Relaxed structures from a DFT study of an O vacancy holding one H in amorphous In-Ga oxide (In:Ga = 3:1)

They can include metastable forms and reference structures, such as a clean host or a free molecule. Learned potentials proposed many of the starting structures, and made any amorphous part.

A periodic cell (Ga18HIn54O107, charge -1), relaxed in HSE06:
180
Lattice="13.2593 0 0 0 13.2593 0 0 0 13.2593" pbc="T T T"
O 1.557 7.685 0.106
O 9.936 12.458 0.071
In 4.45 10.531 0.224
O 2.092 2.335 0.279
In 4.333 1.294 0.357
Ga 5.412 4.591 0.371
In 8.557 10.707 0.41
H 5.695 11.722 0.44
O 0.22 0.01 0.543
In 3.448 7.075 0.593
O 0.258 4.754 0.814
O 11.455 6.839 0.835
In 11.611 11.418 0.849
Ga 1.965 4.04 0.929
O 7.226 4.146 0.921
O 5.381 6.346 0.86
Ga 1.501 11.966 1.09
O 10.147 4.515 1.204
O 8.736 6.751 1.236
O 10.278 9.779 1.197
In 6.842 7.702 1.266
O 3.103 13.114 1.272
O 4.794 3.135 1.387
O 11.682 2.083 1.529
O 0.145 10.642 1.512
O 5.886 0.568 1.583
O 8.666 1.15 1.8
In 6.919 2.322 2.056
Ga 8.445 5.048 2.092
O 7.755 11.384 2.171
In 12.045 5.174 2.311
In 10.371 8.028 2.304
O 4.35 10.539 2.314
In 12.859 0.643 2.463
O 2.577 4.579 2.578
O 3.203 7.377 2.655
In 5.778 12.025 2.709
In 10.163 2.482 2.844
O 11.208 12.525 2.781
O 6.205 8.435 3.034
O 1.258 12.49 2.984
Ga 2.843 0.215 3.06
In 8.92 12.766 3.134
O 8.433 3.537 3.206
O 0.236 6.402 3.275
Ga 2.025 6.158 3.382
In 4.084 3.329 3.481
O 2.579 1.916 3.605
O 10.741 6.36 3.599
In 4.107 8.986 3.638
In 0.141 10.418 3.597
O 11.631 3.73 3.744
O 11.693 9.048 3.709
O 7.677 5.917 3.764
O 6.078 2.455 3.944
O 4.291 12.954 4.056
O 8.839 8.31 4.203
O 1.908 9.479 4.227
O 9.873 1.067 4.41
O 5.075 4.912 4.382
O 7.005 12.752 4.358
O 12.624 1.111 4.453
Ga 7.002 7.613 4.488
Ga 11.322 12.953 4.842
In 6.981 4.148 4.914
In 12.405 6.982 4.944
In 10.161 9.737 4.913
O 9.597 11.73 4.916
Ga 12.583 2.898 5.055
O 12.59 11.569 5.14
O 2.446 6.086 5.176
In 9.33 6.19 5.224
O 4.576 10.31 5.187
O 1.08 3.263 5.336
O 5.183 7.692 5.286
In 5.798 0.96 5.414
Ga 4.272 6.109 5.479
Ga 2.345 1.963 5.644
O 4.178 2.307 5.748
In 3.463 11.927 5.721
O 2.027 0.19 5.917
O 8.851 4.13 5.926
Ga 1.633 9.099 5.995
O 13.163 8.536 6.062
In 9.454 2.086 6.155
O 12.925 5.361 6.236
In 7.795 11.95 6.155
O 7.547 6.837 6.285
O 10.814 6.95 6.431
O 11.44 2.893 6.512
O 7.66 0.799 6.66
O 11.366 0.044 6.76
In 1.579 4.799 6.75
O 7.212 10.044 6.808
O 1.902 10.864 6.752
In 0.389 12.524 6.777
O 5.1 12.739 6.808
O 6.455 3.403 6.881
In 5.174 9.327 6.864
O 10.329 9.83 6.923
O 2.991 8.458 7.091
O 4.076 5.374 7.154
O 2.397 2.917 7.522
In 4.519 3.364 7.608
In 11.43 4.953 7.572
In 11.794 8.532 7.776
In 10.914 11.647 8.014
Ga 7.127 6.968 8.077
O 8.81 11.939 8.111
In 11.713 1.625 8.335
O 9.522 2.025 8.25
In 7.944 3.773 8.273
O 12.939 11.299 8.309
O 5.507 7.886 8.366
O 0.396 0.746 8.456
O 9.586 4.955 8.518
In 3.466 6.921 8.492
In 8.559 9.81 8.452
O 4.405 10.531 8.519
O 1.673 5.83 8.56
Ga 4.739 12.377 8.566
O 0.423 8.721 8.681
In 2.146 9.954 8.674
In 8.073 0.635 8.875
O 12.215 3.557 8.986
O 6.855 5.442 9.086
O 11.694 6.676 9.073
O 8.481 7.779 9.123
O 3.109 12.971 9.135
In 2.203 1.624 9.216
O 10.67 9.763 9.342
O 4.315 2.508 9.501
O 6.06 13.198 9.615
In 0.412 7.009 9.729
O 11.293 13.1 9.69
O 7.219 2.509 9.834
O 2.987 8.464 10.033
O 4.121 5.78 10.109
In 9.843 6.213 10.073
O 7.072 10.061 10.068
In 13.245 12.274 10.147
In 5.025 9.145 10.305
O 1.599 10.828 10.486
Ga 5.54 1.606 10.593
O 1.652 3.03 10.645
Ga 5.876 5.846 10.611
In 12.97 3.909 10.804
O 8.5 13.157 10.771
In 2.817 4.608 11.047
O 6.222 7.551 11.121
O 1.284 0.292 11.197
O 0.891 5.616 11.231
In 3.016 12.307 11.2
In 8.042 8.564 11.309
In 11.272 9.277 11.287
O 4.74 11.036 11.272
In 6.778 11.822 11.273
In 10.237 12.206 11.256
O 13.053 8.224 11.487
O 4.164 0.739 11.669
O 8.768 5.303 11.709
O 9.961 7.579 11.7
O 9.373 10.263 11.682
In 7.734 3.479 11.814
O 5.83 4.47 11.821
O 12.06 11.225 11.82
In 1.86 9.189 11.931
O 12.567 2.252 11.984
O 11.46 4.983 11.999
O 6.446 1.811 12.315
O 9.274 2.246 12.411
Ga 0.804 1.385 12.606
O 3.955 8.726 12.664
In 13.173 6.54 12.913
In 8.142 0.545 12.994
Ga 10.031 6.011 13.016
O 2.399 11.046 12.999
In 11.013 3.053 13.072
O 3.228 4.989 13.088
O 7.238 9.157 13.185

A periodic cell (Ga18HIn54O107, charge +1), relaxed in r2SCAN:
180
Lattice="13.2593 0 0 0 13.2593 0 0 0 13.2593" pbc="T T T"
O 9.855 12.394 0.011
In 4.606 10.291 0.138
O 1.492 7.657 0.161
O 2.006 2.289 0.325
Ga 5.347 4.551 0.329
In 4.021 1.355 0.39
In 8.451 10.682 0.515
O 0.155 13.198 0.546
In 3.385 6.987 0.551
O 0.158 4.663 0.758
O 11.422 6.883 0.845
H 6.207 13.198 0.831
Ga 1.891 4.027 0.919
O 7.202 4.16 0.853
O 5.329 6.291 0.858
In 11.573 11.422 0.853
Ga 1.459 11.872 1.089
O 10.119 4.556 1.191
O 8.683 6.797 1.193
In 6.762 7.684 1.241
O 10.182 9.839 1.342
O 3.003 13.065 1.293
O 4.804 3.054 1.378
O 11.629 2.034 1.494
O 0.102 10.568 1.513
O 5.736 0.373 1.562
O 8.604 1.142 1.745
In 6.862 2.301 1.95
Ga 8.4 5.072 2.06
O 4.472 10.517 2.135
O 7.628 11.453 2.217
In 12.015 5.198 2.312
In 10.313 8.047 2.356
In 12.841 0.64 2.472
O 2.563 4.573 2.542
O 3.217 7.373 2.621
In 10.127 2.496 2.821
O 11.164 12.526 2.784
O 6.222 8.481 3.027
O 1.186 12.422 3.01
Ga 2.748 0.176 3.09
In 5.739 11.843 3.105
O 8.377 3.535 3.15
O 0.248 6.414 3.207
In 8.907 12.766 3.157
Ga 2.035 6.161 3.357
In 4.038 3.3 3.515
O 2.485 1.901 3.559
O 10.709 6.34 3.592
In 4.124 8.978 3.587
In 0.131 10.405 3.62
O 11.618 3.715 3.725
O 7.675 5.936 3.73
O 11.689 9.015 3.77
O 6.047 2.406 3.864
O 4.227 12.981 4.062
O 8.841 8.327 4.22
O 2.02 9.565 4.19
O 5.081 4.924 4.319
O 9.852 1.068 4.384
O 12.627 1.091 4.479
Ga 7.017 7.633 4.479
O 7.014 12.841 4.45
In 6.979 4.132 4.84
In 12.414 7.017 4.87
Ga 11.3 12.943 4.852
Ga 12.573 2.892 5.043
In 10.166 9.714 5.023
O 4.767 10.43 5.032
O 9.591 11.715 4.967
O 2.458 6.11 5.151
In 9.326 6.167 5.236
O 12.543 11.543 5.185
O 1.067 3.29 5.318
O 5.184 7.723 5.258
Ga 4.294 6.116 5.439
In 5.867 1.123 5.551
Ga 2.309 1.974 5.644
O 4.129 2.388 5.679
In 3.499 11.949 5.749
O 2.03 0.202 5.929
O 8.819 4.104 5.924
Ga 1.726 9.112 5.946
O 0.002 8.564 5.969
In 9.504 2.048 6.184
O 12.932 5.426 6.208
In 7.795 11.988 6.216
O 7.545 6.829 6.274
O 10.831 7.028 6.372
O 11.451 2.921 6.518
O 7.711 0.84 6.721
In 1.578 4.816 6.724
O 1.939 10.88 6.732
O 11.301 0.106 6.763
O 6.422 3.272 6.821
In 5.209 9.354 6.814
O 7.246 10.045 6.811
In 0.387 12.53 6.775
O 5.123 12.811 6.833
O 3.091 8.5 7.026
O 4.114 5.387 7.12
O 10.377 9.795 7.075
O 2.392 2.908 7.53
In 11.446 4.972 7.544
In 4.499 3.386 7.629
In 11.915 8.477 7.656
In 10.906 11.702 8.022
Ga 7.167 6.984 8.077
In 7.951 3.764 8.215
O 8.775 11.994 8.153
O 9.538 2.074 8.31
O 12.939 11.284 8.305
In 11.718 1.651 8.395
In 3.496 6.94 8.445
O 5.546 7.912 8.36
O 0.394 0.73 8.476
O 9.577 5.016 8.451
O 1.707 5.824 8.537
In 8.529 9.856 8.523
O 4.438 10.558 8.514
O 0.457 8.724 8.641
Ga 4.76 12.406 8.589
In 2.156 10.006 8.67
In 8.093 0.668 8.942
O 12.255 3.604 8.964
O 6.856 5.421 9.038
O 11.717 6.738 9.047
In 2.21 1.599 9.224
O 8.502 7.803 9.154
O 3.12 12.945 9.19
O 4.317 2.542 9.562
O 10.452 10.228 9.629
In 0.466 7.011 9.722
O 11.287 13.136 9.73
O 6.068 13.207 9.668
O 7.213 2.519 9.855
O 2.968 8.467 9.961
O 4.149 5.814 10.082
In 9.881 6.199 10.069
O 7.024 10.067 10.112
In 13.229 12.274 10.159
In 5.013 9.091 10.282
O 1.58 10.826 10.509
Ga 5.901 5.798 10.586
Ga 5.583 1.638 10.654
O 1.678 2.99 10.67
In 13.036 3.933 10.775
O 8.489 13.098 10.862
In 2.902 4.547 10.979
In 10.188 11.952 11.123
O 1.291 0.272 11.233
O 0.97 5.619 11.232
O 6.226 7.493 11.162
In 6.74 11.837 11.318
In 3.007 12.286 11.272
In 7.988 8.537 11.351
In 11.26 9.235 11.352
O 4.732 10.995 11.407
O 13.065 8.216 11.455
O 4.234 0.73 11.728
O 8.722 5.382 11.705
O 9.966 7.583 11.697
In 7.756 3.535 11.837
O 5.764 4.38 11.77
O 12.576 2.268 11.944
O 11.481 5.1 11.936
O 9.246 10.131 11.903
O 12.042 11.164 11.9
In 1.814 9.17 11.955
O 9.461 2.427 12.25
O 6.639 1.739 12.394
O 3.899 8.576 12.533
Ga 0.721 1.327 12.623
In 8.518 0.721 12.877
In 13.124 6.519 12.882
Ga 9.997 6.075 13.021
O 2.448 10.97 13.043
In 11.149 3.201 13.089
O 3.228 4.883 13.075
O 6.856 9.316 13.236

A periodic cell (Ga18HIn54O107, charge +1), relaxed in HSE06:
180
Lattice="13.2593 0 0 0 13.2593 0 0 0 13.2593" pbc="T T T"
O 9.85 12.39 0.01
O 1.49 7.647 0.13
In 4.577 10.3 0.132
O 2.026 2.315 0.307
Ga 5.378 4.563 0.332
In 4.023 1.368 0.38
In 8.431 10.688 0.509
O 0.165 13.224 0.546
In 3.377 6.998 0.58
O 0.186 4.697 0.793
O 11.418 6.891 0.838
H 6.207 13.213 0.81
Ga 1.906 4.04 0.931
O 7.209 4.155 0.866
O 5.324 6.299 0.864
In 11.536 11.379 0.851
Ga 1.448 11.897 1.085
O 10.132 4.563 1.193
O 8.682 6.784 1.194
In 6.771 7.668 1.26
O 3.006 13.091 1.292
O 4.817 3.06 1.364
O 10.146 9.833 1.362
O 5.742 0.388 1.541
O 11.604 2.032 1.506
O 0.08 10.602 1.523
O 8.591 1.133 1.746
In 6.875 2.307 1.956
Ga 8.42 5.065 2.055
O 4.522 10.502 2.127
O 7.633 11.467 2.217
In 12.016 5.199 2.312
In 10.32 8.042 2.354
In 12.795 0.61 2.453
O 2.593 4.575 2.548
O 3.197 7.384 2.64
In 10.129 2.488 2.845
O 11.138 12.512 2.776
O 6.214 8.447 3.038
O 1.182 12.446 2.99
Ga 2.742 0.191 3.086
O 8.387 3.528 3.144
In 5.743 11.882 3.062
O 0.254 6.381 3.242
In 8.913 12.763 3.155
Ga 2.042 6.144 3.38
In 4.067 3.306 3.513
O 2.533 1.913 3.583
O 10.718 6.347 3.587
In 4.131 8.981 3.59
In 0.126 10.404 3.614
O 11.622 3.715 3.72
O 7.687 5.923 3.735
O 11.683 9.022 3.774
O 6.059 2.401 3.867
O 4.213 12.948 4.046
O 8.84 8.322 4.227
O 2 9.569 4.189
O 5.096 4.908 4.349
O 9.84 1.061 4.401
O 12.594 1.088 4.444
Ga 7.015 7.615 4.487
O 7.004 12.822 4.454
In 6.993 4.124 4.842
In 12.414 6.993 4.878
Ga 11.303 12.931 4.86
Ga 12.566 2.873 5.034
In 10.162 9.7 5.026
O 9.597 11.702 4.961
O 4.717 10.407 5.056
O 2.475 6.058 5.166
In 9.327 6.171 5.223
O 12.571 11.552 5.168
O 1.052 3.264 5.343
O 5.18 7.716 5.266
In 5.868 1.101 5.546
Ga 4.306 6.105 5.464
Ga 2.329 1.976 5.647
O 4.156 2.368 5.7
In 3.489 11.954 5.749
O 2.023 0.204 5.922
O 8.835 4.106 5.897
Ga 1.721 9.126 5.944
O 0.013 8.525 5.973
In 9.486 2.066 6.181
O 12.916 5.415 6.241
In 7.819 11.991 6.208
O 7.551 6.833 6.269
O 10.827 7.021 6.351
O 11.447 2.897 6.512
O 7.697 0.836 6.715
In 1.561 4.806 6.734
O 1.941 10.881 6.745
O 11.354 0.067 6.771
O 6.443 3.309 6.827
In 5.196 9.362 6.814
O 7.231 10.078 6.835
In 0.39 12.535 6.782
O 5.088 12.821 6.833
O 3.07 8.501 7.037
O 4.145 5.398 7.149
O 10.403 9.792 7.07
O 2.41 2.929 7.521
In 4.515 3.391 7.62
In 11.436 4.931 7.557
In 11.909 8.442 7.627
In 10.931 11.682 8.039
Ga 7.151 6.998 8.063
O 8.806 12.003 8.128
In 7.94 3.769 8.23
O 9.543 2.049 8.287
O 5.536 7.924 8.342
O 12.966 11.306 8.323
In 11.722 1.626 8.381
O 9.573 4.997 8.446
O 0.41 0.748 8.477
O 1.688 5.858 8.522
In 3.484 6.945 8.45
In 8.518 9.887 8.534
O 4.44 10.566 8.512
Ga 4.759 12.414 8.59
O 0.42 8.727 8.65
In 2.128 9.99 8.675
In 8.107 0.658 8.941
O 12.226 3.575 8.98
O 11.684 6.73 9.034
O 6.876 5.448 9.052
O 8.485 7.829 9.126
In 2.23 1.618 9.21
O 3.129 12.961 9.206
O 4.352 2.485 9.507
O 10.433 10.239 9.633
In 0.419 7.009 9.71
O 11.308 13.123 9.739
O 6.083 13.192 9.67
O 7.235 2.518 9.84
In 9.813 6.241 10.021
O 2.987 8.483 9.961
O 4.136 5.791 10.069
O 7.036 10.094 10.127
In 5.025 9.133 10.235
In 13.242 12.287 10.166
O 1.586 10.824 10.514
Ga 5.591 1.615 10.638
O 1.688 3.025 10.63
Ga 5.885 5.822 10.58
In 13.019 3.916 10.776
O 8.512 13.101 10.847
In 2.842 4.614 11.005
O 6.215 7.529 11.116
In 10.189 11.947 11.13
O 1.294 0.27 11.245
O 0.924 5.621 11.209
In 11.249 9.229 11.335
In 3.009 12.29 11.265
O 13.048 8.211 11.45
In 7.972 8.565 11.371
O 4.719 10.985 11.409
In 6.737 11.855 11.359
O 4.24 0.723 11.735
O 8.76 5.353 11.68
O 9.95 7.576 11.667
In 7.763 3.528 11.813
O 5.802 4.422 11.78
O 9.267 10.119 11.919
O 12.023 11.145 11.909
O 12.594 2.289 11.978
O 11.508 5.072 11.987
In 1.821 9.169 11.954
O 9.446 2.42 12.276
O 6.646 1.745 12.356
Ga 0.738 1.336 12.63
O 3.877 8.581 12.577
In 8.509 0.71 12.872
In 13.117 6.516 12.883
Ga 10.015 6.062 12.998
O 2.437 10.981 13.049
In 11.132 3.185 13.099
O 3.213 4.915 13.075
O 6.894 9.271 13.247

A periodic cell (Ga18HIn54O107, charge +1), relaxed in r2SCAN:
180
Lattice="13.2593 0 0 0 13.2593 0 0 0 13.2593" pbc="T T T"
In 4.606 10.308 0.137
O 1.515 7.659 0.164
O 2.082 2.253 0.341
Ga 5.351 4.523 0.341
In 4.237 1.215 0.428
In 8.496 10.629 0.426
O 0.181 13.212 0.534
In 3.407 6.978 0.553
O 7.211 4.118 0.849
O 0.202 4.659 0.763
O 11.435 6.882 0.839
In 11.574 11.437 0.841
Ga 1.934 3.986 0.923
O 5.348 6.271 0.868
Ga 1.473 11.889 1.091
O 10.13 4.542 1.189
O 8.696 6.782 1.184
In 6.772 7.668 1.239
O 4.81 3.041 1.395
O 10.13 9.892 1.446
O 3.042 13.038 1.353
O 11.649 2.067 1.497
O 0.101 10.585 1.501
H 7.06 12.515 1.477
O 5.848 0.359 1.586
O 8.663 1.155 1.742
O 7.53 11.738 1.933
In 6.855 2.242 1.983
Ga 8.396 5.05 2.044
O 4.512 10.527 2.137
In 12.04 5.187 2.301
In 10.313 8.029 2.352
In 12.838 0.66 2.45
O 2.592 4.593 2.534
O 3.239 7.391 2.62
In 10.137 2.526 2.812
O 11.154 12.548 2.766
O 6.255 8.507 3.018
O 1.158 12.441 3.013
Ga 2.685 0.239 3.109
In 5.564 12.021 3.082
O 8.373 3.532 3.159
O 0.26 6.416 3.201
In 8.929 12.817 3.17
Ga 2.05 6.175 3.345
In 4.045 3.304 3.512
O 2.441 1.956 3.582
O 10.723 6.332 3.587
In 4.146 8.997 3.588
In 0.136 10.406 3.607
O 11.623 3.728 3.734
O 7.683 5.945 3.717
O 11.711 9.003 3.746
O 6.056 2.417 3.906
O 4.137 13.071 4.147
O 8.858 8.338 4.208
O 2.015 9.566 4.179
O 5.086 4.936 4.316
O 9.874 1.09 4.388
O 7.005 12.804 4.392
O 12.637 1.097 4.467
Ga 7.031 7.644 4.471
In 6.979 4.149 4.842
Ga 11.317 12.961 4.84
In 12.422 7.017 4.862
O 9.563 11.709 4.915
Ga 12.571 2.891 5.046
In 10.203 9.724 4.997
O 4.721 10.457 5.044
O 2.462 6.127 5.144
In 9.334 6.17 5.223
O 5.19 7.741 5.244
O 12.522 11.532 5.171
O 1.053 3.303 5.346
Ga 4.297 6.132 5.43
In 5.863 1.151 5.581
Ga 2.301 1.995 5.666
O 4.117 2.412 5.693
In 3.469 11.967 5.797
O 8.814 4.116 5.927
Ga 1.724 9.116 5.934
O 2.005 0.227 5.967
O 0 8.565 5.97
In 9.498 2.07 6.176
O 12.932 5.443 6.213
In 7.768 11.973 6.187
O 7.546 6.832 6.261
O 10.83 7.032 6.366
O 11.45 2.923 6.521
O 7.718 0.826 6.683
In 1.58 4.837 6.718
O 1.912 10.881 6.735
O 11.319 0.099 6.75
O 6.419 3.261 6.828
In 5.195 9.361 6.807
O 7.235 10.035 6.791
In 0.362 12.539 6.779
O 5.141 12.81 6.831
O 3.081 8.507 7.028
O 10.378 9.803 7.047
O 4.123 5.405 7.113
O 2.389 2.929 7.549
In 11.449 4.974 7.542
In 4.495 3.408 7.64
In 11.908 8.475 7.65
In 10.903 11.703 8.01
Ga 7.165 6.983 8.065
O 8.768 11.988 8.123
In 7.946 3.764 8.22
O 9.534 2.065 8.295
O 12.937 11.291 8.311
In 11.712 1.66 8.397
O 9.579 5.008 8.446
In 3.499 6.945 8.447
O 5.546 7.916 8.352
O 0.382 0.74 8.488
O 1.708 5.843 8.524
In 8.532 9.849 8.492
O 4.433 10.562 8.509
Ga 4.761 12.405 8.585
O 0.435 8.731 8.659
In 2.137 10.002 8.671
In 8.09 0.661 8.924
O 12.243 3.611 8.977
O 6.852 5.424 9.03
O 11.719 6.737 9.047
O 8.509 7.796 9.137
In 2.204 1.6 9.225
O 3.118 12.949 9.168
O 4.313 2.557 9.572
O 10.465 10.218 9.591
In 0.47 7.005 9.724
O 11.276 13.139 9.717
O 6.071 13.206 9.653
O 7.215 2.513 9.839
O 2.97 8.471 9.965
O 4.146 5.803 10.074
In 9.898 6.173 10.071
O 7.036 10.052 10.093
In 13.226 12.289 10.16
In 5.018 9.088 10.279
O 1.579 10.826 10.513
Ga 5.576 1.635 10.645
Ga 5.897 5.794 10.582
O 1.685 2.978 10.687
In 13.05 3.928 10.782
O 8.486 13.088 10.844
In 2.931 4.517 10.997
In 10.192 11.951 11.105
O 1.298 0.275 11.22
O 0.987 5.612 11.228
O 6.228 7.489 11.155
In 8.008 8.504 11.31
In 11.294 9.22 11.291
In 6.741 11.826 11.282
In 3.007 12.286 11.256
O 4.74 10.991 11.4
O 13.087 8.205 11.461
O 4.231 0.709 11.713
O 8.731 5.371 11.704
O 9.99 7.566 11.682
In 7.75 3.531 11.84
O 5.766 4.385 11.772
O 11.487 5.083 11.94
O 9.299 10.087 11.852
O 12.038 11.161 11.888
O 12.602 2.263 11.954
In 1.831 9.168 11.958
O 9.441 2.396 12.244
O 6.609 1.742 12.358
O 3.921 8.58 12.544
Ga 0.786 1.353 12.62
In 8.46 0.706 12.873
In 13.155 6.505 12.89
Ga 10.016 6.064 13.015
O 2.463 10.979 13.045
In 11.135 3.173 13.066
O 3.252 4.881 13.078
O 6.894 9.299 13.229
O 9.836 12.378 13.246

A periodic cell (Ga18HIn54O107, charge +1), relaxed in HSE06:
180
Lattice="13.2593 0 0 0 13.2593 0 0 0 13.2593" pbc="T T T"
O 1.514 7.645 0.123
In 4.515 10.355 0.144
O 2.095 2.278 0.328
Ga 5.378 4.538 0.34
In 4.226 1.233 0.426
In 8.495 10.628 0.404
O 0.187 13.238 0.535
In 3.401 6.996 0.583
O 0.229 4.692 0.798
O 11.433 6.885 0.834
In 11.544 11.399 0.836
Ga 1.948 4.002 0.936
O 7.218 4.113 0.858
O 5.342 6.281 0.872
Ga 1.452 11.915 1.091
O 10.145 4.542 1.194
O 8.702 6.761 1.191
In 6.787 7.645 1.26
O 4.816 3.056 1.382
O 10.119 9.873 1.431
O 3.045 13.05 1.354
O 11.621 2.057 1.505
O 0.077 10.617 1.517
H 7.124 12.489 1.451
O 5.836 0.394 1.577
O 8.647 1.138 1.746
O 7.551 11.731 1.938
In 6.862 2.249 1.982
Ga 8.418 5.038 2.038
O 4.571 10.523 2.139
In 12.041 5.189 2.303
In 10.322 8.025 2.347
In 12.791 0.631 2.435
O 2.619 4.598 2.543
O 3.216 7.409 2.639
In 10.136 2.518 2.83
O 11.13 12.531 2.765
O 6.24 8.464 3.027
In 5.565 12.082 3.03
O 1.146 12.47 2.996
Ga 2.674 0.25 3.109
O 8.38 3.522 3.15
O 0.265 6.39 3.236
In 8.93 12.818 3.178
Ga 2.055 6.162 3.368
In 4.074 3.311 3.507
O 2.491 1.967 3.601
O 10.732 6.341 3.583
In 4.157 9.002 3.594
In 0.124 10.407 3.608
O 11.627 3.725 3.724
O 7.693 5.928 3.726
O 11.696 9.016 3.754
O 6.066 2.41 3.908
O 4.118 13.032 4.133
O 8.85 8.333 4.203
O 1.993 9.576 4.179
O 5.099 4.919 4.347
O 9.865 1.084 4.404
O 12.609 1.097 4.436
O 6.995 12.788 4.391
Ga 7.026 7.621 4.479
In 6.992 4.137 4.842
Ga 11.322 12.952 4.848
In 12.419 7 4.87
O 9.562 11.695 4.911
Ga 12.565 2.878 5.036
In 10.182 9.705 5.002
O 4.668 10.425 5.08
O 2.478 6.08 5.161
In 9.334 6.171 5.211
O 12.552 11.548 5.162
O 5.185 7.731 5.255
O 1.04 3.282 5.364
Ga 4.309 6.119 5.455
In 5.867 1.134 5.58
Ga 2.319 2 5.667
O 4.143 2.387 5.716
In 3.464 11.971 5.802
O 8.831 4.116 5.898
Ga 1.721 9.132 5.934
O 2.002 0.23 5.958
O 0.011 8.533 5.974
In 9.485 2.083 6.175
O 12.912 5.433 6.241
In 7.786 11.976 6.182
O 7.555 6.84 6.259
O 10.823 7.035 6.341
O 11.447 2.904 6.515
O 7.706 0.821 6.678
In 1.56 4.829 6.725
O 11.357 0.071 6.757
O 6.44 3.29 6.83
In 5.184 9.366 6.814
O 7.222 10.066 6.819
O 1.916 10.884 6.751
In 0.372 12.546 6.787
O 5.116 12.816 6.833
O 3.057 8.511 7.046
O 10.399 9.802 7.04
O 4.157 5.415 7.142
O 2.404 2.955 7.537
In 4.51 3.411 7.629
In 11.439 4.936 7.555
In 11.901 8.45 7.622
In 10.925 11.687 8.019
Ga 7.149 6.998 8.055
O 8.795 11.998 8.102
In 7.936 3.766 8.233
O 9.537 2.043 8.275
O 5.534 7.926 8.338
O 12.959 11.315 8.324
In 11.716 1.637 8.383
O 9.572 4.992 8.438
O 0.399 0.76 8.483
O 1.688 5.878 8.505
In 3.488 6.948 8.453
In 8.521 9.881 8.512
O 4.437 10.568 8.516
Ga 4.767 12.411 8.591
O 0.399 8.735 8.668
In 2.116 9.982 8.674
In 8.103 0.652 8.927
O 12.214 3.583 8.991
O 6.871 5.447 9.041
O 11.684 6.73 9.029
O 8.491 7.821 9.118
In 2.225 1.622 9.206
O 3.13 12.966 9.177
O 4.348 2.488 9.508
O 10.456 10.227 9.585
In 0.42 7.002 9.706
O 11.299 13.13 9.721
O 6.088 13.186 9.665
O 7.235 2.512 9.827
In 9.827 6.218 10.02
O 2.989 8.483 9.973
O 4.132 5.771 10.056
O 7.044 10.075 10.115
In 5.03 9.13 10.246
In 13.237 12.296 10.166
O 1.589 10.824 10.511
Ga 5.583 1.61 10.632
O 1.694 3.013 10.646
Ga 5.879 5.813 10.573
In 13.03 3.909 10.782
O 8.515 13.095 10.829
In 2.861 4.591 11.025
O 6.211 7.518 11.105
In 10.198 11.95 11.106
O 1.297 0.274 11.229
O 0.937 5.615 11.202
In 3.007 12.299 11.237
In 7.993 8.524 11.333
In 11.284 9.218 11.275
In 6.745 11.836 11.343
O 4.721 10.99 11.414
O 13.068 8.199 11.451
O 4.234 0.705 11.726
O 8.77 5.341 11.68
O 9.978 7.558 11.654
In 7.756 3.524 11.82
O 5.802 4.424 11.78
O 9.33 10.082 11.847
In 1.834 9.161 11.943
O 12.031 11.149 11.886
O 12.62 2.283 11.987
O 11.518 5.056 11.993
O 6.619 1.749 12.325
O 9.429 2.392 12.273
Ga 0.799 1.359 12.627
O 3.903 8.599 12.598
In 8.455 0.694 12.863
In 13.146 6.5 12.889
Ga 10.034 6.049 12.993
O 2.426 10.991 13.047
In 11.123 3.158 13.078
O 3.234 4.916 13.08
O 6.997 9.212 13.226
O 9.844 12.375 13.242
